Relaxed structures from a DFT study of Al(CH3CH(CH2)CH3)Cp adsorbed on Al-terminated Al3Ti(110)

They can include metastable forms and reference structures, such as a clean host or a free molecule. Learned potentials proposed many of the starting structures, and made any amorphous part.

A slab (Al89C9H14Ti24), relaxed in rev-vdW-DF2 with the first 64 atoms held:
136
Lattice="13.8447 0 0 -3.1364 13.4847 0 0 0 27.5" pbc="T T F"
Al 2.4 0.843 6
Al 9.322 0.843 6
Al 0.277 2.528 6
Al 7.2 2.528 6
Al 5.077 4.214 6
Al 11.999 4.214 6
Al 2.954 5.9 6
Al 9.877 5.9 6
Al 0.832 7.585 6
Al 7.754 7.585 6
Al -1.291 9.271 6
Al 5.631 9.271 6
Al 3.509 10.956 6
Al 10.431 10.956 6
Al 1.386 12.642 6
Al 8.309 12.642 6
Al 0 0 7.355
Ti 6.922 0 7.355
Al 4.8 1.686 7.355
Ti 11.722 1.686 7.355
Ti 2.677 3.371 7.355
Al 9.599 3.371 7.355
Al 0.554 5.057 7.355
Ti 7.477 5.057 7.355
Ti -1.568 6.742 7.355
Al 5.354 6.742 7.355
Ti 3.232 8.428 7.355
Al 10.154 8.428 7.355
Al 1.109 10.114 7.355
Ti 8.031 10.114 7.355
Ti -1.014 11.799 7.355
Al 5.909 11.799 7.355
Al 2.4 0.843 8.71
Al 9.322 0.843 8.71
Al 0.277 2.528 8.71
Al 7.2 2.528 8.71
Al 5.077 4.214 8.71
Al 11.999 4.214 8.71
Al 2.954 5.9 8.71
Al 9.877 5.9 8.71
Al 0.832 7.585 8.71
Al 7.754 7.585 8.71
Al -1.291 9.271 8.71
Al 5.631 9.271 8.71
Al 3.509 10.956 8.71
Al 10.431 10.956 8.71
Al 1.386 12.642 8.71
Al 8.309 12.642 8.71
Ti 0 0 10.066
Al 6.922 0 10.066
Ti 4.8 1.686 10.066
Al 11.722 1.686 10.066
Al 2.677 3.371 10.066
Ti 9.599 3.371 10.066
Ti 0.554 5.057 10.066
Al 7.477 5.057 10.066
Al -1.568 6.742 10.066
Ti 5.354 6.742 10.066
Al 3.232 8.428 10.066
Ti 10.154 8.428 10.066
Ti 1.109 10.114 10.066
Al 8.031 10.114 10.066
Al -1.014 11.799 10.066
Ti 5.909 11.799 10.066
Al 2.401 0.845 11.397
Al 9.32 0.845 11.367
Al 0.277 2.535 11.412
Al 7.197 2.522 11.416
Al 5.078 4.209 11.417
Al 11.999 4.219 11.413
Al 2.954 5.899 11.415
Al 9.878 5.903 11.416
Al 0.835 7.587 11.412
Al 7.755 7.584 11.414
Al -1.292 9.271 11.408
Al 5.629 9.266 11.418
Al 3.512 10.957 11.424
Al 10.431 10.954 11.415
Al 1.385 12.634 11.417
Al 8.305 12.642 11.397
Ti 11.728 1.687 12.765
Ti 2.673 3.376 12.782
Ti 7.476 5.049 12.789
Ti -1.564 6.749 12.782
Ti 3.238 8.428 12.778
Ti 8.034 10.11 12.783
Ti -1.024 11.808 12.758
Al 0 0.005 12.948
Al 1.116 10.139 12.926
Ti 3.781 13.465 12.869
Al 4.774 1.68 12.952
Al 9.601 3.377 12.977
Al 0.553 5.061 12.966
Al 5.357 6.739 12.963
Al 10.155 8.427 12.963
Al 5.934 11.787 12.968
Al 2.367 0.856 14.025
Al 9.416 0.859 13.979
Al 7.177 2.538 14.046
Al 8.348 12.63 14.024
Al 0.265 2.535 14.059
Al 5.064 4.217 14.066
Al 11.999 4.218 14.061
Al 2.952 5.912 14.063
Al 9.884 5.901 14.066
Al 0.834 7.594 14.057
Al 7.761 7.578 14.064
Al -1.287 9.274 14.05
Al 5.643 9.255 14.066
Al 3.515 10.915 14.11
Al 10.45 10.956 14.06
Al 1.342 12.658 14.124
Al 4.197 13.391 15.525
H 0.133 11.361 16.085
H 9.697 1.033 16.263
H 2.275 9.759 16.421
C 1.129 11.691 16.378
C 2.258 10.836 16.583
H 6.452 11.419 16.69
H 3.956 0.371 16.834
C 8.804 0.596 16.77
C 1.477 12.988 16.805
H 7.931 12.377 16.898
C 3.288 11.603 17.148
H 8.301 1.5 17.181
C 2.828 12.962 17.259
C 7.018 12.03 17.415
H 4.25 11.22 17.482
H 6.412 0.247 17.888
C 6.213 13.225 17.929
H 7.341 11.373 18.238
H 11.076 0.999 18.346
H 5.358 12.838 18.515
C 10.206 0.584 18.882
H 9.632 1.427 19.293
H 7.446 13.467 19.724

A slab (Al89C9H14Ti24), relaxed in rev-vdW-DF2 with the first 64 atoms held:
136
Lattice="13.8447 0 0 -3.1364 13.4847 0 0 0 27.5" pbc="T T F"
Al 2.4 0.843 6
Al 9.322 0.843 6
Al 0.277 2.528 6
Al 7.2 2.528 6
Al 5.077 4.214 6
Al 11.999 4.214 6
Al 2.954 5.9 6
Al 9.877 5.9 6
Al 0.832 7.585 6
Al 7.754 7.585 6
Al -1.291 9.271 6
Al 5.631 9.271 6
Al 3.509 10.956 6
Al 10.431 10.956 6
Al 1.386 12.642 6
Al 8.309 12.642 6
Al 0 0 7.355
Ti 6.922 0 7.355
Al 4.8 1.686 7.355
Ti 11.722 1.686 7.355
Ti 2.677 3.371 7.355
Al 9.599 3.371 7.355
Al 0.554 5.057 7.355
Ti 7.477 5.057 7.355
Ti -1.568 6.742 7.355
Al 5.354 6.742 7.355
Ti 3.232 8.428 7.355
Al 10.154 8.428 7.355
Al 1.109 10.114 7.355
Ti 8.031 10.114 7.355
Ti -1.014 11.799 7.355
Al 5.909 11.799 7.355
Al 2.4 0.843 8.71
Al 9.322 0.843 8.71
Al 0.277 2.528 8.71
Al 7.2 2.528 8.71
Al 5.077 4.214 8.71
Al 11.999 4.214 8.71
Al 2.954 5.9 8.71
Al 9.877 5.9 8.71
Al 0.832 7.585 8.71
Al 7.754 7.585 8.71
Al -1.291 9.271 8.71
Al 5.631 9.271 8.71
Al 3.509 10.956 8.71
Al 10.431 10.956 8.71
Al 1.386 12.642 8.71
Al 8.309 12.642 8.71
Ti 0 0 10.066
Al 6.922 0 10.066
Ti 4.8 1.686 10.066
Al 11.722 1.686 10.066
Al 2.677 3.371 10.066
Ti 9.599 3.371 10.066
Ti 0.554 5.057 10.066
Al 7.477 5.057 10.066
Al -1.568 6.742 10.066
Ti 5.354 6.742 10.066
Al 3.232 8.428 10.066
Ti 10.154 8.428 10.066
Ti 1.109 10.114 10.066
Al 8.031 10.114 10.066
Al -1.014 11.799 10.066
Ti 5.909 11.799 10.066
Al 2.396 0.84 11.42
Al 9.315 0.841 11.424
Al 0.275 2.529 11.415
Al 7.202 2.526 11.361
Al 5.077 4.209 11.403
Al 12.002 4.216 11.417
Al 2.952 5.899 11.415
Al 9.883 5.901 11.413
Al 0.832 7.583 11.409
Al 7.76 7.586 11.412
Al -1.29 9.274 11.412
Al 5.635 9.273 11.391
Al 3.502 10.954 11.423
Al 10.429 10.955 11.415
Al 1.388 12.647 11.423
Al 8.301 12.643 11.419
Ti 11.713 1.682 12.792
Ti 2.672 3.373 12.787
Ti 7.478 5.063 12.762
Ti -1.563 6.748 12.783
Ti 3.244 8.418 12.756
Ti 8.035 10.111 12.782
Ti -1.016 11.804 12.779
Al 4.778 1.708 12.95
Al 5.359 6.739 12.946
Al 1.133 10.122 12.928
Ti 3.76 13.479 12.874
Al 13.838 0.002 12.965
Al 9.607 3.375 12.962
Al 0.553 5.058 12.966
Al 10.157 8.427 12.965
Al 5.902 11.776 12.961
Al 7.203 2.623 13.951
Al 5.059 4.247 14.037
Al 5.654 9.238 14.014
Al 9.322 0.822 14.063
Al 2.38 0.853 14.072
Al 0.265 2.533 14.065
Al 11.996 4.22 14.069
Al 2.95 5.917 14.061
Al 9.881 5.899 14.062
Al 0.836 7.591 14.053
Al 7.764 7.574 14.06
Al -1.285 9.274 14.057
Al 3.53 10.912 14.141
Al 10.441 10.956 14.064
Al 1.328 12.628 14.099
Al 8.309 12.632 14.069
Al 6.565 0.422 15.547
H 7.989 3.277 16.126
H 2.758 9.373 16.102
H 5.513 2.634 16.449
C 2.797 10.424 16.384
H 0.621 10.969 16.491
C 1.661 11.254 16.639
C 6.353 2.006 16.809
H 4.978 10.759 16.761
C 3.956 11.135 16.771
H 9.041 1.267 17.147
C 7.576 2.899 17.091
C 3.556 12.417 17.241
C 2.117 12.461 17.185
H 6.444 4.742 17.368
H 1.485 13.275 17.539
H 6.006 1.599 17.78
C 8.704 2.118 17.767
H 4.189 13.078 17.833
H 9.582 2.756 17.948
C 7.198 4.141 17.901
H 8.073 4.783 18.089
H 8.371 1.716 18.739
H 6.77 3.85 18.875

A slab (Al89C9H14Ti24), relaxed in rev-vdW-DF2 with the first 64 atoms held:
136
Lattice="13.8447 0 0 -3.1364 13.4847 0 0 0 27.5" pbc="T T F"
Al 2.4 0.843 6
Al 9.322 0.843 6
Al 0.277 2.528 6
Al 7.2 2.528 6
Al 5.077 4.214 6
Al 11.999 4.214 6
Al 2.954 5.9 6
Al 9.877 5.9 6
Al 0.832 7.585 6
Al 7.754 7.585 6
Al -1.291 9.271 6
Al 5.631 9.271 6
Al 3.509 10.956 6
Al 10.431 10.956 6
Al 1.386 12.642 6
Al 8.309 12.642 6
Al 0 0 7.355
Ti 6.922 0 7.355
Al 4.8 1.686 7.355
Ti 11.722 1.686 7.355
Ti 2.677 3.371 7.355
Al 9.599 3.371 7.355
Al 0.554 5.057 7.355
Ti 7.477 5.057 7.355
Ti -1.568 6.742 7.355
Al 5.354 6.742 7.355
Ti 3.232 8.428 7.355
Al 10.154 8.428 7.355
Al 1.109 10.114 7.355
Ti 8.031 10.114 7.355
Ti -1.014 11.799 7.355
Al 5.909 11.799 7.355
Al 2.4 0.843 8.71
Al 9.322 0.843 8.71
Al 0.277 2.528 8.71
Al 7.2 2.528 8.71
Al 5.077 4.214 8.71
Al 11.999 4.214 8.71
Al 2.954 5.9 8.71
Al 9.877 5.9 8.71
Al 0.832 7.585 8.71
Al 7.754 7.585 8.71
Al -1.291 9.271 8.71
Al 5.631 9.271 8.71
Al 3.509 10.956 8.71
Al 10.431 10.956 8.71
Al 1.386 12.642 8.71
Al 8.309 12.642 8.71
Ti 0 0 10.066
Al 6.922 0 10.066
Ti 4.8 1.686 10.066
Al 11.722 1.686 10.066
Al 2.677 3.371 10.066
Ti 9.599 3.371 10.066
Ti 0.554 5.057 10.066
Al 7.477 5.057 10.066
Al -1.568 6.742 10.066
Ti 5.354 6.742 10.066
Al 3.232 8.428 10.066
Ti 10.154 8.428 10.066
Ti 1.109 10.114 10.066
Al 8.031 10.114 10.066
Al -1.014 11.799 10.066
Ti 5.909 11.799 10.066
Al 2.407 0.842 11.418
Al 9.32 0.838 11.402
Al 0.28 2.53 11.414
Al 5.075 4.216 11.371
Al 11.998 4.214 11.408
Al 2.951 5.902 11.414
Al 9.877 5.9 11.405
Al 0.829 7.584 11.412
Al 7.757 7.587 11.413
Al -1.292 9.27 11.415
Al 5.63 9.272 11.404
Al 3.502 10.952 11.39
Al 10.432 10.954 11.415
Al 1.385 12.638 11.392
Al 8.311 12.641 11.415
Al 7.206 2.527 11.493
Ti 11.725 1.688 12.784
Ti 2.677 3.377 12.779
Ti 7.462 5.07 12.761
Ti 12.274 6.743 12.778
Ti 3.233 8.429 12.77
Ti 8.038 10.111 12.782
Ti -1.012 11.804 12.786
Ti 3.789 13.457 12.788
Al 5.356 6.761 12.943
Al 5.928 11.772 12.92
Al 0.002 0.002 12.97
Al 4.839 1.738 12.966
Al 9.562 3.353 12.986
Al 0.551 5.062 12.96
Al 10.157 8.429 12.965
Al 1.112 10.116 12.969
Al 9.388 0.839 14.028
Al 11.994 4.223 14.049
Al 5.045 4.269 13.988
Al 9.869 5.894 14.044
Al 5.653 9.246 14.039
Al 3.522 10.879 14.035
Al 1.346 12.654 14.02
Al 2.398 0.865 14.059
Al 0.272 2.537 14.066
Al 2.94 5.923 14.059
Al 0.823 7.589 14.061
Al 7.761 7.572 14.058
Al -1.289 9.268 14.066
Al 10.443 10.954 14.063
Al 8.321 12.623 14.066
Al 7.224 2.637 14.36
Al 3.885 13.39 15.307
H 9.683 3.548 16.237
H 7.549 4.899 16.21
C 7.047 2.798 16.406
H 5.955 2.812 16.593
H 2.58 9.847 16.588
C 2.841 10.879 16.819
H 5.072 10.809 16.928
H 7.446 1.958 17.006
C 7.688 4.088 16.955
C 4.145 11.376 16.994
H 0.837 11.865 16.959
C 1.922 11.942 17.026
C 9.19 3.895 17.161
C 4.055 12.776 17.31
C 2.642 13.107 17.336
H 9.68 4.829 17.478
H 5.361 0.591 17.606
H 4.853 13.368 17.76
H 9.378 3.135 17.94
H 5.942 4.736 18.097
C 7.014 4.54 18.255
H 7.475 5.463 18.643
H 7.106 3.764 19.033

A slab (Al89C9H14Ti24), relaxed in rev-vdW-DF2 with the first 64 atoms held:
136
Lattice="13.8447 0 0 -3.1364 13.4847 0 0 0 27.5" pbc="T T F"
Al 2.4 0.843 6
Al 9.322 0.843 6
Al 0.277 2.528 6
Al 7.2 2.528 6
Al 5.077 4.214 6
Al 11.999 4.214 6
Al 2.954 5.9 6
Al 9.877 5.9 6
Al 0.832 7.585 6
Al 7.754 7.585 6
Al -1.291 9.271 6
Al 5.631 9.271 6
Al 3.509 10.956 6
Al 10.431 10.956 6
Al 1.386 12.642 6
Al 8.309 12.642 6
Al 0 0 7.355
Ti 6.922 0 7.355
Al 4.8 1.686 7.355
Ti 11.722 1.686 7.355
Ti 2.677 3.371 7.355
Al 9.599 3.371 7.355
Al 0.554 5.057 7.355
Ti 7.477 5.057 7.355
Ti -1.568 6.742 7.355
Al 5.354 6.742 7.355
Ti 3.232 8.428 7.355
Al 10.154 8.428 7.355
Al 1.109 10.114 7.355
Ti 8.031 10.114 7.355
Ti -1.014 11.799 7.355
Al 5.909 11.799 7.355
Al 2.4 0.843 8.71
Al 9.322 0.843 8.71
Al 0.277 2.528 8.71
Al 7.2 2.528 8.71
Al 5.077 4.214 8.71
Al 11.999 4.214 8.71
Al 2.954 5.9 8.71
Al 9.877 5.9 8.71
Al 0.832 7.585 8.71
Al 7.754 7.585 8.71
Al -1.291 9.271 8.71
Al 5.631 9.271 8.71
Al 3.509 10.956 8.71
Al 10.431 10.956 8.71
Al 1.386 12.642 8.71
Al 8.309 12.642 8.71
Ti 0 0 10.066
Al 6.922 0 10.066
Ti 4.8 1.686 10.066
Al 11.722 1.686 10.066
Al 2.677 3.371 10.066
Ti 9.599 3.371 10.066
Ti 0.554 5.057 10.066
Al 7.477 5.057 10.066
Al -1.568 6.742 10.066
Ti 5.354 6.742 10.066
Al 3.232 8.428 10.066
Ti 10.154 8.428 10.066
Ti 1.109 10.114 10.066
Al 8.031 10.114 10.066
Al -1.014 11.799 10.066
Ti 5.909 11.799 10.066
Al 2.398 0.836 11.423
Al 9.321 0.849 11.412
Al 0.279 2.523 11.418
Al 7.199 2.534 11.414
Al 5.078 4.218 11.417
Al 11.999 4.213 11.415
Al 2.955 5.898 11.415
Al 9.879 5.902 11.413
Al 0.829 7.581 11.419
Al 7.753 7.585 11.409
Al -1.287 9.272 11.422
Al 5.632 9.268 11.414
Al 10.431 10.949 11.42
Al 3.505 10.955 11.396
Al 1.383 12.643 11.362
Al 8.31 12.646 11.389
Ti 6.926 0.001 12.765
Ti 11.718 1.69 12.781
Ti 2.676 3.363 12.791
Ti 7.481 5.064 12.781
Ti -1.563 6.744 12.782
Ti 3.235 8.424 12.785
Ti 8.021 10.124 12.757
Al 10.161 8.457 12.939
Ti -1.017 11.778 12.86
Al 5.906 11.803 12.943
Al 4.801 1.694 12.981
Al 9.598 3.376 12.966
Al 0.557 5.053 12.965
Al 5.356 6.741 12.965
Al 1.137 10.107 12.958
Al 10.684 13.475 12.952
Al 3.552 10.943 14.024
Al 1.474 12.664 13.969
Al 8.269 12.655 14.011
Al 2.38 0.842 14.059
Al 9.307 0.85 14.059
Al 0.266 2.527 14.067
Al 7.199 2.534 14.062
Al 5.084 4.215 14.068
Al 11.996 4.225 14.064
Al 2.961 5.89 14.064
Al 9.879 5.909 14.06
Al 0.845 7.573 14.069
Al 7.759 7.59 14.052
Al -1.283 9.231 14.094
Al 5.654 9.27 14.06
Al 10.386 10.973 14.134
Al -0.586 11.662 15.528
H 9.139 9.745 16.115
H 1.954 12.273 16.175
C 10.125 10.103 16.411
H 11.28 8.192 16.634
C 11.247 9.276 16.727
C 10.462 11.438 16.717
C 1.071 11.857 16.712
H 9.8 12.302 16.67
H 1.395 10.819 16.931
H 4.48 1.114 17.054
H 2.756 0.729 17.228
C -1.586 10.093 17.247
C -2.042 11.46 17.206
H -0.63 9.75 17.638
C 3.738 0.646 17.725
H -1.624 12.285 17.783
C 0.987 12.677 18.014
H 3.122 13.069 18.175
H 3.695 1.246 18.647
H 0.215 12.232 18.671
C 2.314 12.623 18.78
H 2.6 11.585 19.007
H 2.256 13.178 19.729
